Relaxed surfaces of MoGaGe (Fdd2)

Miller indices refer to the conventional cell with roughly a = 4.9 Å, b = 9.1 Å, c = 8.4 Å. A slab's termination, or an adsorbate's site, needn't be the most stable one. Unless it was free, the lattice is the bulk crystal's, which may come from another functional.

A (111) slab (6 Ga, 6 Ge and 6 Mo atoms), relaxed in r2SCAN with the first 9 atoms held:
18
Lattice="4.879 0 0 -1.2117 4.8701 0 0 0 25.6905" pbc="T T F"
Ge 2.543 4.095 6.308
Ge 1.005 1.716 6.945
Mo 0.052 4.082 7.338
Mo 3.626 1.205 8.311
Ga 2.383 3.422 8.688
Ga 1.163 0.605 9.549
Ge -0.005 2.901 9.841
Ge 3.646 0.009 10.791
Mo 2.397 2.284 11.124
Mo -0.04 4.246 12.069
Ga -0.04 1.668 12.423
Ga 2.398 3.611 13.38
Ge 2.448 1.029 13.625
Ge -0.031 3.099 14.587
Mo 0.034 0.489 14.897
Mo 2.346 2.311 15.801
Ga 1.366 4.677 16.343
Ga -0.154 2.346 17.034

A (111) slab with C added as an adsorbate (1 C, 12 Ga, 12 Ge and 12 Mo atoms), relaxed in r2SCAN with the first 18 atoms held:
37
Lattice="3.6673 4.8701 0 -6.0907 4.8701 0 0 0 25.6905" pbc="T T F"
Ge -2.336 4.095 6.308
Ge 2.543 4.095 6.308
Ge 1.005 1.716 6.945
Ge -0.207 6.586 6.945
Mo -4.827 4.082 7.338
Mo 0.052 4.082 7.338
Mo -1.253 1.205 8.311
Mo -2.465 6.075 8.311
Ga -2.497 3.422 8.688
Ga 2.383 3.422 8.688
Ga -4.928 5.475 9.549
Ga -0.049 5.475 9.549
Ge -0.005 2.901 9.841
Ge -1.216 7.771 9.841
Ge -2.444 4.879 10.791
Ge 2.435 4.879 10.791
Mo -2.482 2.284 11.124
Mo -3.693 7.154 11.124
Mo -0.029 4.242 12.056
Mo -4.913 4.253 12.06
Ga -0.037 1.673 12.436
Ga -1.26 6.542 12.425
Ga -2.466 3.613 13.373
Ga 2.393 3.605 13.367
Ge -3.62 5.91 13.62
Ge 1.226 5.892 13.607
Ge -0.075 3.083 14.646
Ge -1.172 8.005 14.578
Mo -0.036 0.468 14.919
Mo -1.206 5.378 14.885
Mo -2.56 2.276 15.809
Mo -3.73 7.125 15.875
Ga 1.296 4.636 16.338
Ga -3.253 4.587 16.557
C -4.914 5.779 16.578
Ga -1.324 7.197 17.021
Ga -0.35 2.174 17.177

A (111) slab with C added as an adsorbate (1 C, 12 Ga, 12 Ge and 12 Mo atoms), relaxed in r2SCAN with the first 18 atoms held:
37
Lattice="3.6673 4.8701 0 -6.0907 4.8701 0 0 0 25.6905" pbc="T T F"
Ga -0.155 2.387 6.167
Ga -1.367 7.257 6.167
Ga -3.537 4.716 6.851
Ga 1.342 4.716 6.851
Mo -2.54 2.357 7.389
Mo -3.751 7.227 7.389
Mo 0.009 0.508 8.295
Mo -1.203 5.378 8.295
Ge -0.047 3.119 8.617
Ge -1.259 7.989 8.617
Ge -3.672 5.946 9.549
Ge 1.207 5.946 9.549
Ga -2.504 3.651 9.841
Ga 2.375 3.651 9.841
Ga -0.065 1.672 10.791
Ga -1.276 6.542 10.791
Mo -4.921 4.263 11.116
Mo -0.042 4.263 11.116
Mo -3.723 7.168 12.045
Mo -2.468 2.302 12.061
Ge -2.444 4.889 12.448
Ge 2.413 4.865 12.456
Ge -0.05 2.943 13.345
Ge -1.264 7.838 13.354
Ga -0.083 5.539 13.645
Ga -4.915 5.547 13.695
Ga -2.585 3.389 14.636
Ga 2.374 3.427 14.723
Mo -2.447 6.094 14.822
Mo -1.305 1.166 14.91
Mo -0.061 4.15 15.784
Mo -4.905 4.239 15.906
Ge 0.953 1.851 16.38
C 1.101 5.689 16.556
Ge -0.608 6.695 16.571
Ge -2.442 4.462 16.913
Ge 2.527 4.558 17.27

A (111) slab with O added as an adsorbate (12 Ga, 12 Ge, 12 Mo and 1 O atoms), relaxed in r2SCAN with the first 18 atoms held:
37
Lattice="3.6673 4.8701 0 -6.0907 4.8701 0 0 0 25.6905" pbc="T T F"
Ge -2.336 4.095 6.308
Ge 2.543 4.095 6.308
Ge 1.005 1.716 6.945
Ge -0.207 6.586 6.945
Mo -4.827 4.082 7.338
Mo 0.052 4.082 7.338
Mo -1.253 1.205 8.311
Mo -2.465 6.075 8.311
Ga -2.497 3.422 8.688
Ga 2.383 3.422 8.688
Ga -4.928 5.475 9.549
Ga -0.049 5.475 9.549
Ge -0.005 2.901 9.841
Ge -1.216 7.771 9.841
Ge -2.444 4.879 10.791
Ge 2.435 4.879 10.791
Mo -2.482 2.284 11.124
Mo -3.693 7.154 11.124
Mo -4.932 4.26 12.057
Mo -0.046 4.258 12.068
Ga -0.033 1.693 12.435
Ga -1.251 6.561 12.426
Ga -2.481 3.577 13.375
Ga 2.418 3.595 13.378
Ge -3.62 5.877 13.62
Ge 1.264 5.876 13.646
Ge -0.017 3.097 14.677
Ge -1.237 7.979 14.668
Mo -1.185 5.345 14.816
Mo 0.035 0.484 14.869
Mo -3.687 7.18 15.785
Mo -2.586 2.254 15.868
Ga 1.378 4.631 16.431
Ga -3.286 4.629 16.505
O -4.953 5.691 16.756
Ga -1.36 7.041 17.065
Ga -0.2 2.252 17.211

A (111) slab with O added as an adsorbate (12 Ga, 12 Ge, 12 Mo and 1 O atoms), relaxed in r2SCAN with the first 18 atoms held:
37
Lattice="3.6673 4.8701 0 -6.0907 4.8701 0 0 0 25.6905" pbc="T T F"
Ge -2.336 4.095 6.308
Ge 2.543 4.095 6.308
Ge 1.005 1.716 6.945
Ge -0.207 6.586 6.945
Mo -4.827 4.082 7.338
Mo 0.052 4.082 7.338
Mo -1.253 1.205 8.311
Mo -2.465 6.075 8.311
Ga -2.497 3.422 8.688
Ga 2.383 3.422 8.688
Ga -4.928 5.475 9.549
Ga -0.049 5.475 9.549
Ge -0.005 2.901 9.841
Ge -1.216 7.771 9.841
Ge -2.444 4.879 10.791
Ge 2.435 4.879 10.791
Mo -2.482 2.284 11.124
Mo -3.693 7.154 11.124
Mo -4.923 4.248 12.076
Mo -0.029 4.248 12.065
Ga -0.041 1.664 12.408
Ga -1.259 6.54 12.413
Ga -2.522 3.617 13.356
Ga 2.416 3.643 13.385
Ge -3.65 5.932 13.63
Ge 1.217 5.905 13.616
Ge -0.029 3.101 14.548
Ge -1.254 7.925 14.616
Mo 0.07 0.522 14.923
Mo -1.221 5.316 14.853
Mo -2.456 2.327 15.791
Mo -3.725 7.183 15.933
Ga -3.531 4.623 16.2
Ga 1.331 4.672 16.28
Ga -0.136 2.371 17.018
Ga -0.891 6.962 17.153
O -2.652 7.265 17.524

A (110) slab (8 Ga, 8 Ge and 8 Mo atoms), relaxed in r2SCAN:
24
Lattice="5.0186 0 0 0 8.46 0 0 0 20.961" pbc="T T F"
Ga 4.995 0.578 7.148
Ga 1.958 2.599 7.144
Ge 4.71 3.724 7.12
Ge 2.312 5.921 7.136
Mo 4.85 6.397 7.498
Mo 2.503 0.034 7.61
Mo 3.623 2.096 9.146
Mo 1.152 4.222 9.289
Ga 3.63 4.95 9.324
Ge 1.118 1.355 9.463
Ga 1.327 7.028 9.535
Ge 3.839 7.704 9.566
Ga 4.869 2.798 11.426
Ge 2.357 3.474 11.395
Ge 0.06 5.585 11.498
Ga 2.567 0.72 11.637
Mo 0.026 8.452 11.672
Mo 2.574 6.326 11.815
Mo 3.694 4.264 13.351
Mo 1.347 2.167 13.463
Ge 3.884 1.691 13.825
Ga 1.202 4.808 13.813
Ga 4.238 6.829 13.817
Ge 1.486 7.954 13.841

A (110) slab with C added as an adsorbate (1 C, 16 Ga, 16 Ge and 16 Mo atoms), relaxed in r2SCAN with the first 24 atoms held:
49
Lattice="5.0186 8.46 0 -5.0186 8.46 0 0 0 20.961" pbc="T T F"
Ga -0.024 0.578 5.898
Ge -0.308 3.724 5.87
Ge -2.706 5.921 5.886
Ge 2.312 5.921 5.886
Ga -0.024 9.038 5.898
Ga -3.06 11.059 5.894
Ga 1.958 11.059 5.894
Ge -0.308 12.184 5.87
Mo -0.169 6.397 6.248
Mo -0.169 14.857 6.248
Mo -2.516 8.494 6.36
Mo 2.503 8.494 6.36
Mo -1.396 10.556 7.896
Mo 3.623 10.556 7.896
Mo 1.152 4.222 8.039
Mo 1.152 12.682 8.039
Ga -1.389 4.95 8.074
Ga -1.389 13.41 8.074
Ge -3.9 9.815 8.213
Ge 1.118 9.815 8.213
Ga -3.691 7.028 8.285
Ga 1.327 7.028 8.285
Ge -1.179 7.704 8.316
Ge 3.839 7.704 8.316
Ge -2.645 11.926 10.146
Ge 2.356 11.904 10.123
Ga -0.139 2.797 10.204
Ge 0.054 5.593 10.21
Ga -0.146 11.229 10.203
Ge 0.056 14.074 10.223
Mo 0.048 8.424 10.379
Mo -4.972 8.463 10.399
Ga -2.433 9.183 10.408
Ga 2.581 9.167 10.398
Mo -2.456 6.285 10.608
Mo 2.561 6.306 10.558
Mo -1.393 4.326 12.085
Mo 1.393 10.636 12.233
Mo -1.399 12.702 12.196
Mo -3.642 10.66 12.307
Ga -0.785 15.307 12.529
Ga 1.097 5.024 12.573
Ga -0.877 6.967 12.589
Ge 1.488 7.957 12.595
Ge -1.031 9.924 12.553
Ge 3.893 10.167 12.587
Ga 1.139 13.26 12.598
Ge -3.565 7.964 12.664
C -2.71 12.001 13.413

A (110) slab with C added as an adsorbate (1 C, 16 Ga, 16 Ge and 16 Mo atoms), relaxed in r2SCAN with the first 24 atoms held:
49
Lattice="5.0186 8.46 0 -5.0186 8.46 0 0 0 20.961" pbc="T T F"
Ga -0.024 0.578 5.898
Ge -0.308 3.724 5.87
Ge -2.706 5.921 5.886
Ge 2.312 5.921 5.886
Ga -0.024 9.038 5.898
Ga -3.06 11.059 5.894
Ga 1.958 11.059 5.894
Ge -0.308 12.184 5.87
Mo -0.169 6.397 6.248
Mo -0.169 14.857 6.248
Mo -2.516 8.494 6.36
Mo 2.503 8.494 6.36
Mo -1.396 10.556 7.896
Mo 3.623 10.556 7.896
Mo 1.152 4.222 8.039
Mo 1.152 12.682 8.039
Ga -1.389 4.95 8.074
Ga -1.389 13.41 8.074
Ge -3.9 9.815 8.213
Ge 1.118 9.815 8.213
Ga -3.691 7.028 8.285
Ga 1.327 7.028 8.285
Ge -1.179 7.704 8.316
Ge 3.839 7.704 8.316
Ga -0.103 2.782 10.144
Ge -2.618 11.946 10.106
Ga -0.08 11.255 10.195
Ge 0.055 13.942 10.249
Ge 0.055 5.619 10.314
Ge 2.476 12.015 10.26
Mo -2.509 6.342 10.433
Mo 2.641 6.369 10.387
Mo 0.008 8.484 10.406
Ga -2.492 9.111 10.365
Ga 2.5 9.095 10.515
Mo -0.013 16.84 10.461
Mo -1.576 12.623 12.24
Mo -0.817 4.197 12.288
Mo -3.704 10.588 12.251
Mo 1.362 10.668 12.309
Ge -1.14 10.075 12.45
Ge 3.846 10.08 12.526
Ga -0.674 15.077 12.537
Ga -1.189 6.817 12.601
Ga 1.425 13.253 12.574
Ga 1.45 5.924 12.68
Ge -3.566 7.895 12.656
C 1.322 3.983 12.862
Ge 0.872 8.29 12.997

A (110) slab with O added as an adsorbate (16 Ga, 16 Ge, 16 Mo and 1 O atoms), relaxed in r2SCAN with the first 24 atoms held:
49
Lattice="5.0186 8.46 0 -5.0186 8.46 0 0 0 20.961" pbc="T T F"
Ga -0.024 0.578 5.898
Ge -0.308 3.724 5.87
Ge -2.706 5.921 5.886
Ge 2.312 5.921 5.886
Ga -0.024 9.038 5.898
Ga -3.06 11.059 5.894
Ga 1.958 11.059 5.894
Ge -0.308 12.184 5.87
Mo -0.169 6.397 6.248
Mo -0.169 14.857 6.248
Mo -2.516 8.494 6.36
Mo 2.503 8.494 6.36
Mo -1.396 10.556 7.896
Mo 3.623 10.556 7.896
Mo 1.152 4.222 8.039
Mo 1.152 12.682 8.039
Ga -1.389 4.95 8.074
Ga -1.389 13.41 8.074
Ge -3.9 9.815 8.213
Ge 1.118 9.815 8.213
Ga -3.691 7.028 8.285
Ga 1.327 7.028 8.285
Ge -1.179 7.704 8.316
Ge 3.839 7.704 8.316
Ge -2.645 11.905 10.12
Ge 2.375 11.884 10.113
Ga -0.126 2.787 10.229
Ge 0.043 5.563 10.209
Ga -0.135 11.258 10.201
Ge 0.053 14.06 10.23
Mo -4.969 8.437 10.393
Mo 0.033 8.441 10.399
Ga 2.59 9.136 10.417
Ga -2.445 9.187 10.413
Mo -2.459 6.294 10.545
Mo 2.561 6.268 10.612
Mo -1.413 4.321 12.088
Mo -1.425 12.731 12.145
Mo 1.42 10.606 12.223
Mo -3.545 10.718 12.285
Ge -1.021 10.021 12.549
Ga 1.111 13.229 12.547
Ga -1.022 7.023 12.574
Ge 1.425 7.93 12.606
Ge 3.961 10.211 12.588
Ga -0.743 15.324 12.553
Ga 0.989 5.197 12.661
Ge -3.558 8.065 12.673
O 2.138 3.89 13.462

A (110) slab with O added as an adsorbate (16 Ga, 16 Ge, 16 Mo and 1 O atoms), relaxed in r2SCAN with the first 24 atoms held:
49
Lattice="5.0186 8.46 0 -5.0186 8.46 0 0 0 20.961" pbc="T T F"
Ga -0.024 0.578 5.898
Ge -0.308 3.724 5.87
Ge -2.706 5.921 5.886
Ge 2.312 5.921 5.886
Ga -0.024 9.038 5.898
Ga -3.06 11.059 5.894
Ga 1.958 11.059 5.894
Ge -0.308 12.184 5.87
Mo -0.169 6.397 6.248
Mo -0.169 14.857 6.248
Mo -2.516 8.494 6.36
Mo 2.503 8.494 6.36
Mo -1.396 10.556 7.896
Mo 3.623 10.556 7.896
Mo 1.152 4.222 8.039
Mo 1.152 12.682 8.039
Ga -1.389 4.95 8.074
Ga -1.389 13.41 8.074
Ge -3.9 9.815 8.213
Ge 1.118 9.815 8.213
Ga -3.691 7.028 8.285
Ga 1.327 7.028 8.285
Ge -1.179 7.704 8.316
Ge 3.839 7.704 8.316
Ge 2.365 11.933 10.141
Ge -2.65 11.97 10.121
Ga -0.134 2.78 10.178
Ge 0.036 5.562 10.247
Ga -0.147 11.261 10.201
Ga -2.423 9.258 10.303
Ge 0.059 14.02 10.265
Mo 0.05 8.432 10.437
Ga 2.576 9.173 10.374
Mo -2.449 6.335 10.537
Mo 2.538 6.296 10.508
Mo -4.969 8.428 10.461
Mo -1.326 4.222 12.116
Mo 1.382 10.613 12.209
Mo -3.594 10.687 12.212
Mo -1.351 12.729 12.152
Ga 3.991 7.125 12.514
Ge -3.273 8.058 12.466
Ga 1.179 4.839 12.558
Ga -0.802 6.765 12.61
Ge 3.938 10.121 12.564
Ge -1.091 10.18 12.61
Ge 1.421 7.957 12.669
Ga 1.255 13.258 12.678
O -0.353 14.047 13.428

A (110) slab with O added as an adsorbate (16 Ga, 16 Ge, 16 Mo and 1 O atoms), relaxed in r2SCAN with the first 24 atoms held:
49
Lattice="5.0186 8.46 0 -5.0186 8.46 0 0 0 20.961" pbc="T T F"
Ga -0.024 0.578 5.898
Ge -0.308 3.724 5.87
Ge -2.706 5.921 5.886
Ge 2.312 5.921 5.886
Ga -0.024 9.038 5.898
Ga -3.06 11.059 5.894
Ga 1.958 11.059 5.894
Ge -0.308 12.184 5.87
Mo -0.169 6.397 6.248
Mo -0.169 14.857 6.248
Mo -2.516 8.494 6.36
Mo 2.503 8.494 6.36
Mo -1.396 10.556 7.896
Mo 3.623 10.556 7.896
Mo 1.152 4.222 8.039
Mo 1.152 12.682 8.039
Ga -1.389 4.95 8.074
Ga -1.389 13.41 8.074
Ge -3.9 9.815 8.213
Ge 1.118 9.815 8.213
Ga -3.691 7.028 8.285
Ga 1.327 7.028 8.285
Ge -1.179 7.704 8.316
Ge 3.839 7.704 8.316
Ga -0.098 2.811 10.147
Ge 0.015 5.552 10.245
Ga -0.139 11.246 10.17
Ge -2.595 12.022 10.22
Ge 2.374 11.951 10.162
Ge 0.039 14.069 10.242
Ga -2.442 9.207 10.336
Mo 0.034 8.449 10.445
Mo -4.963 8.489 10.42
Ga 2.566 9.162 10.371
Mo 2.533 6.321 10.505
Mo -2.475 6.369 10.486
Mo -1.258 4.143 12.135
Mo -3.698 10.575 12.215
Mo 1.312 10.609 12.215
Ga 1.231 4.793 12.477
Ge -1.156 9.984 12.541
Ga 1.323 13.328 12.532
Ga -0.839 15.316 12.48
Ga -0.84 6.744 12.556
Ge -3.509 7.888 12.553
Ge 1.437 7.923 12.626
Ge 3.856 10.062 12.551
Mo -1.241 12.627 12.711
O -1.32 12.687 14.391

A (110) slab (16 Ga, 16 Ge and 16 Mo atoms), relaxed in r2SCAN with the first 24 atoms held:
48
Lattice="5.0186 8.46 0 -5.0186 8.46 0 0 0 20.961" pbc="T T F"
Ga -0.024 0.578 5.898
Ge -0.308 3.724 5.87
Ge -2.706 5.921 5.886
Ge 2.312 5.921 5.886
Ga -0.024 9.038 5.898
Ga -3.06 11.059 5.894
Ga 1.958 11.059 5.894
Ge -0.308 12.184 5.87
Mo -0.169 6.397 6.248
Mo -0.169 14.857 6.248
Mo -2.516 8.494 6.36
Mo 2.503 8.494 6.36
Mo -1.396 10.556 7.896
Mo 3.623 10.556 7.896
Mo 1.152 4.222 8.039
Mo 1.152 12.682 8.039
Ga -1.389 4.95 8.074
Ga -1.389 13.41 8.074
Ge -3.9 9.815 8.213
Ge 1.118 9.815 8.213
Ga -3.691 7.028 8.285
Ga 1.327 7.028 8.285
Ge -1.179 7.704 8.316
Ge 3.839 7.704 8.316
Ge -2.662 11.928 10.142
Ge 2.356 11.925 10.141
Ga -0.148 2.797 10.18
Ge 0.06 5.589 10.244
Ga -0.15 11.257 10.181
Ge 0.061 14.043 10.243
Mo -4.988 8.454 10.419
Mo 0.026 8.453 10.414
Ga -2.45 9.181 10.391
Ga 2.57 9.174 10.394
Mo -2.444 6.317 10.575
Mo 2.573 6.315 10.577
Mo -1.336 4.272 12.099
Mo -1.336 12.733 12.101
Mo -3.662 10.633 12.218
Mo 1.358 10.628 12.216
Ga 1.19 4.812 12.557
Ga -0.781 6.838 12.573
Ge -3.528 7.957 12.597
Ge 1.477 7.958 12.597
Ge -1.127 10.158 12.574
Ge 3.893 10.155 12.579
Ga 1.189 13.268 12.566
Ga -0.773 15.299 12.563
